Relaxed surfaces of GaSbO4 (Pnc2)

Miller indices refer to the conventional cell with roughly a = 5.0 Å, b = 4.5 Å, c = 5.6 Å. A slab's termination, or an adsorbate's site, needn't be the most stable one. Unless it was free, the lattice is the bulk crystal's, which may come from another functional.

A (010) slab (6 Ga, 24 O and 6 Sb atoms), relaxed in r2SCAN+rVV10:
36
Lattice="4.9812 0 0 0 5.574 0 0 0 27.7454" pbc="T T F"
O 1.534 5.046 7.136
O 4.125 0.594 7.188
Sb 2.537 0.719 8.177
Ga 0.104 4.899 8.305
O 0.93 0.729 9.34
O 3.389 4.887 9.29
O 3.331 2.165 9.351
O 0.846 3.445 9.393
Ga 4.95 1.909 10.488
Sb 2.475 3.62 10.461
O 4.107 3.38 11.522
O 1.617 2.174 11.551
O 4.104 0.609 11.682
O 1.626 4.931 11.676
Sb 2.481 0.858 12.734
Ga 4.977 4.635 12.738
O 0.848 0.602 13.774
O 3.339 4.931 13.789
O 3.339 2.144 13.956
O 0.848 3.389 13.971
Ga 4.977 1.848 15.007
Sb 2.481 3.645 15.011
O 1.626 2.144 16.07
O 4.104 3.396 16.064
O 4.107 0.593 16.223
O 1.617 4.961 16.194
Sb 2.475 0.833 17.284
Ga 4.95 4.696 17.257
O 0.846 0.658 18.353
O 0.93 3.516 18.406
O 3.331 4.952 18.395
O 3.389 2.1 18.456
Ga 0.104 2.112 19.44
Sb 2.537 3.506 19.569
O 1.534 2.259 20.61
O 4.125 3.381 20.558

A (010) slab (10 Ga, 40 O and 10 Sb atoms), relaxed in r2SCAN+rVV10 with the first 24 atoms held:
60
Lattice="4.9812 0 0 0 5.574 0 0 0 36.8259" pbc="T T F"
O 3.349 2.177 13.95
O 0.862 3.408 13.961
Ga 0 1.864 15.008
Sb 2.491 3.677 15.008
O 1.632 2.177 16.065
O 4.119 3.408 16.054
O 4.119 0.621 16.231
O 1.632 4.964 16.221
Sb 2.491 0.89 17.278
Ga 0 4.651 17.278
O 0.862 0.621 18.324
O 3.349 4.964 18.335
O 3.349 2.177 18.491
O 0.862 3.408 18.502
Ga 0 1.864 19.548
Sb 2.491 3.677 19.548
O 1.632 2.177 20.605
O 4.119 3.408 20.594
O 4.119 0.621 20.772
O 1.632 4.964 20.761
Sb 2.491 0.89 21.818
Ga 0 4.651 21.818
O 0.862 0.621 22.865
O 3.349 4.964 22.876
O 1.546 5.07 7.137
O 4.135 0.62 7.19
Sb 2.547 0.745 8.178
Ga 0.114 4.924 8.305
O 0.938 0.754 9.34
O 3.341 2.191 9.35
O 3.399 4.915 9.293
O 0.855 3.471 9.394
Ga 4.96 1.934 10.489
Sb 2.484 3.647 10.461
O 1.627 2.199 11.55
O 4.116 3.407 11.521
O 4.117 0.636 11.685
O 1.637 4.958 11.677
Sb 2.492 0.887 12.734
Ga 0.007 4.659 12.739
O 0.863 0.621 13.782
O 3.353 4.963 13.793
O 3.353 2.176 23.033
O 0.863 3.408 23.044
Ga 0.007 1.872 24.087
Sb 2.492 3.674 24.092
O 1.637 2.171 25.149
O 4.117 3.423 25.141
O 4.116 0.62 25.305
O 1.627 4.986 25.276
Ga 4.96 4.721 26.337
Sb 2.484 0.86 26.365
O 0.855 0.684 27.432
O 3.399 2.128 27.533
O 0.938 3.541 27.486
O 3.341 4.978 27.476
Ga 0.114 2.137 28.521
Sb 2.547 3.532 28.648
O 4.135 3.407 29.636
O 1.546 2.283 29.689
